Relaxed point defects in PdGe (Pnma)

Each is one defect in a periodic cell, named by the atoms that it adds and removes. Nearby atoms may have rearranged, and its site needn't be the most stable one. Unless it was free, the lattice is the bulk crystal's, which may come from another functional.

Co in place of one Pd atom (CoGe32Pd31), relaxed in r2SCAN:
64
Lattice="-5.7636 7.1448 -6.2698 5.7636 7.1448 -6.2698 0 14.2896 -25.0791" pbc="T T T"
Pd -2.907 24.108 -33.262
Pd 2.879 24.073 -33.259
Pd -0.017 24.115 -32.538
Ge -1.82 22.33 -31.821
Ge 4.064 22.33 -31.745
Pd 0.026 22.331 -30.149
Ge -1.063 20.543 -28.703
Ge -4.682 18.743 -27.717
Ge 1.088 18.759 -27.718
Pd 2.903 20.55 -27.042
Pd -2.912 20.568 -27.022
Pd -0.019 16.984 -26.264
Pd -0.009 20.542 -26.282
Ge -1.823 18.77 -25.582
Ge 3.945 18.756 -25.571
Ge -3.945 16.973 -24.582
Ge 1.719 16.898 -24.52
Pd 0.015 18.788 -23.878
Co 0.016 15.185 -23.849
Pd -2.855 15.185 -23.145
Pd 2.909 15.183 -23.123
Ge -1.015 13.464 -22.512
Ge -1.015 16.906 -22.512
Ge 4.701 16.973 -22.433
Ge 0.995 15.185 -21.546
Ge -4.681 15.185 -21.45
Pd 2.852 16.946 -20.753
Pd -2.86 16.965 -20.772
Pd -0.012 13.393 -20.026
Pd -0.012 16.976 -20.026
Ge -1.793 15.185 -19.315
Ge 3.957 15.185 -19.299
Ge -3.93 13.395 -18.331
Ge 1.812 13.395 -18.321
Pd 0.021 11.615 -17.609
Pd 0.025 15.185 -17.61
Pd -2.869 11.591 -16.883
Pd 2.915 11.613 -16.875
Ge -1.069 13.395 -16.162
Ge 4.69 13.407 -16.151
Ge -4.682 11.627 -15.177
Ge 1.088 11.61 -15.179
Pd -2.885 13.442 -14.45
Pd 2.856 13.406 -14.453
Pd -0.009 9.828 -13.742
Pd -0.019 13.386 -13.725
Ge -1.824 11.599 -13.043
Ge 3.946 11.614 -13.032
Ge -3.951 9.829 -12.051
Ge 1.833 9.83 -12.061
Pd 0.027 8.041 -11.34
Pd 0.015 11.582 -11.339
Pd -2.862 8.039 -10.6
Pd 2.91 8.04 -10.609
Ge -1.074 9.819 -9.881
Ge 4.694 9.83 -9.892
Ge -4.7 8.04 -8.903
Ge 1.074 8.04 -8.909
Pd -0.016 6.255 -7.459
Ge 1.818 6.252 -5.773
Ge -4.045 6.326 -5.711
Pd 0.021 4.466 -5.069
Pd -2.869 4.489 -4.343
Pd 2.914 4.468 -4.336

Co in place of one Ge atom (CoGe31Pd32, net moment 2.1 μB), relaxed in r2SCAN:
64
Lattice="-5.7636 7.1448 -6.2698 5.7636 7.1448 -6.2698 0 14.2896 -25.0791" pbc="T T T"
Pd -2.899 24.108 -33.291
Pd 2.861 24.125 -33.306
Pd -0.01 24.136 -32.559
Ge 3.943 22.33 -31.88
Ge -1.801 22.33 -31.842
Pd 0.039 22.329 -30.164
Ge -1.088 20.583 -28.688
Ge -4.691 18.807 -27.721
Ge 1.091 18.779 -27.725
Pd -2.911 20.545 -27.006
Pd 2.883 20.553 -27.017
Pd -0.015 16.995 -26.3
Pd -0.007 20.553 -26.278
Ge 3.928 18.726 -25.55
Ge -1.809 18.761 -25.577
Ge -3.928 16.962 -24.598
Ge 1.797 16.953 -24.572
Pd 0.016 15.183 -23.975
Pd 0.015 18.759 -23.883
Pd -2.844 15.185 -23.153
Pd 2.905 15.185 -23.152
Ge -0.939 13.486 -22.369
Ge -0.938 16.884 -22.369
Ge 4.676 16.931 -22.419
Ge -4.668 15.185 -21.457
Co 0.883 15.186 -21.423
Pd -2.88 16.961 -20.747
Pd 2.854 16.97 -20.736
Pd -0.066 13.302 -19.916
Pd -0.066 17.069 -19.914
Ge -1.759 15.185 -19.308
Ge 3.92 15.185 -19.335
Ge -3.941 13.405 -18.318
Ge 1.821 13.381 -18.319
Pd 0.025 11.553 -17.582
Pd 0.04 15.184 -17.599
Pd -2.868 11.596 -16.877
Pd 2.93 11.578 -16.871
Ge -1.057 13.38 -16.18
Ge 4.694 13.39 -16.174
Ge -4.691 11.562 -15.181
Ge 1.091 11.591 -15.186
Pd -2.903 13.389 -14.497
Pd 2.865 13.407 -14.482
Pd -0.015 13.375 -13.761
Pd -0.007 9.817 -13.739
Ge -1.809 11.609 -13.038
Ge 3.928 11.644 -13.011
Ge -3.944 9.844 -12.049
Ge 1.822 9.82 -12.048
Pd 0 8.04 -11.349
Pd 0.015 11.613 -11.343
Pd -2.86 8.04 -10.606
Pd 2.911 8.04 -10.603
Ge -1.069 9.835 -9.904
Ge 4.707 9.845 -9.91
Ge -4.696 8.04 -8.911
Ge 1.06 8.04 -8.923
Pd -0.01 6.234 -7.48
Ge -3.966 6.272 -5.762
Ge 1.836 6.262 -5.789
Pd 0.025 4.528 -5.042
Pd -2.868 4.483 -4.337
Pd 2.93 4.501 -4.332

Cr in place of one Pd atom (CrGe32Pd31, net moment 2.8 μB), relaxed in r2SCAN:
64
Lattice="-5.7636 7.1448 -6.2698 5.7636 7.1448 -6.2698 0 14.2896 -25.0791" pbc="T T T"
Pd -2.898 24.108 -33.288
Pd 2.86 24.093 -33.285
Pd -0.015 24.111 -32.543
Ge -1.806 22.329 -31.843
Ge 3.982 22.33 -31.835
Pd 0.012 22.33 -30.146
Ge -1.081 20.55 -28.702
Ge -4.699 18.755 -27.718
Ge 1.079 18.776 -27.731
Pd 2.885 20.549 -27.012
Pd -2.918 20.56 -27.013
Pd -0.013 17.003 -26.287
Pd -0.012 20.541 -26.279
Ge 3.947 18.744 -25.564
Ge -1.821 18.757 -25.577
Ge -3.942 16.967 -24.592
Ge 1.829 17 -24.596
Cr 0.063 15.186 -23.892
Pd 0.017 18.743 -23.881
Pd -2.851 15.185 -23.157
Pd 2.879 15.185 -23.165
Ge -1.042 13.431 -22.435
Ge -1.043 16.94 -22.434
Ge 4.682 16.965 -22.432
Ge -4.686 15.185 -21.453
Ge 1.019 15.185 -21.472
Pd -2.879 16.966 -20.742
Pd 2.846 16.954 -20.742
Pd -0.019 13.386 -19.981
Pd -0.019 16.983 -19.98
Ge -1.799 15.185 -19.292
Ge 3.954 15.184 -19.303
Ge -3.95 13.404 -18.314
Ge 1.816 13.396 -18.307
Pd 0.029 11.594 -17.606
Pd 0.029 15.185 -17.598
Pd -2.856 11.631 -16.863
Pd 2.91 11.61 -16.869
Ge -1.055 13.394 -16.159
Ge 4.703 13.386 -16.168
Ge -4.699 11.614 -15.178
Ge 1.079 11.593 -15.191
Pd -2.903 13.421 -14.475
Pd 2.865 13.407 -14.478
Pd -0.013 9.829 -13.739
Pd -0.013 13.368 -13.748
Ge -1.821 11.612 -13.037
Ge 3.946 11.626 -13.024
Ge -3.947 9.828 -12.037
Ge 1.813 9.82 -12.044
Pd 0.019 8.04 -11.342
Pd 0.017 11.628 -11.341
Pd -2.859 8.04 -10.599
Pd 2.907 8.039 -10.598
Ge -1.06 9.839 -9.899
Ge 4.709 9.831 -9.889
Ge -4.701 8.04 -8.896
Ge 1.061 8.04 -8.915
Pd -0.016 6.258 -7.464
Ge -3.936 6.226 -5.786
Ge 1.821 6.258 -5.782
Pd 0.029 4.486 -5.066
Pd -2.857 4.449 -4.324
Pd 2.91 4.471 -4.329

Cr in place of one Ge atom (CrGe31Pd32, net moment 4.5 μB), relaxed in r2SCAN:
64
Lattice="-5.7636 7.1448 -6.2698 5.7636 7.1448 -6.2698 0 14.2896 -25.0791" pbc="T T T"
Pd -2.909 24.086 -33.296
Pd 2.859 24.124 -33.309
Pd -0.015 24.137 -32.564
Ge -1.789 22.328 -31.85
Ge 3.93 22.328 -31.878
Pd 0.053 22.328 -30.169
Ge -1.066 20.576 -28.689
Ge -4.694 18.8 -27.729
Ge 1.081 18.765 -27.724
Pd -2.869 20.472 -27.004
Pd 2.86 20.537 -27.011
Pd -0.015 16.979 -26.293
Pd -0.005 20.55 -26.275
Ge -1.795 18.73 -25.56
Ge 3.897 18.696 -25.539
Ge 1.784 16.935 -24.554
Ge -3.932 16.964 -24.601
Pd -0.022 15.183 -23.944
Pd 0.022 18.776 -23.882
Pd 2.952 15.183 -23.17
Pd -2.859 15.183 -23.15
Ge -0.996 13.43 -22.388
Ge -0.996 16.935 -22.388
Ge 4.698 16.935 -22.419
Ge -4.672 15.183 -21.45
Cr 0.963 15.183 -21.385
Pd -2.904 16.974 -20.741
Pd 2.895 17.039 -20.734
Pd -0.101 13.239 -19.915
Pd -0.101 17.126 -19.915
Ge 3.903 15.183 -19.362
Ge -1.752 15.183 -19.335
Ge -3.942 13.411 -18.316
Ge 1.807 13.378 -18.343
Pd 0.022 11.547 -17.579
Pd 0.036 15.183 -17.625
Pd -2.869 11.598 -16.878
Pd 2.925 11.588 -16.872
Ge -1.056 13.384 -16.184
Ge 4.685 13.404 -16.176
Ge -4.694 11.566 -15.19
Ge 1.081 11.601 -15.184
Pd -2.904 13.386 -14.5
Pd 2.855 13.424 -14.486
Pd -0.015 13.386 -13.754
Pd -0.005 9.816 -13.736
Ge -1.795 11.635 -13.02
Ge 3.897 11.669 -13
Ge -3.957 9.843 -12.074
Ge 1.822 9.81 -12.046
Pd -0.014 8.038 -11.359
Pd 0.022 11.589 -11.342
Pd -2.876 8.038 -10.623
Pd 2.915 8.038 -10.607
Ge -1.079 9.817 -9.906
Ge 4.708 9.837 -9.914
Ge -4.708 8.038 -8.926
Ge 1.059 8.038 -8.928
Pd -0.015 6.229 -7.485
Ge 1.832 6.256 -5.792
Ge -3.98 6.285 -5.745
Pd 0.022 4.529 -5.04
Pd -2.869 4.478 -4.338
Pd 2.925 4.488 -4.333
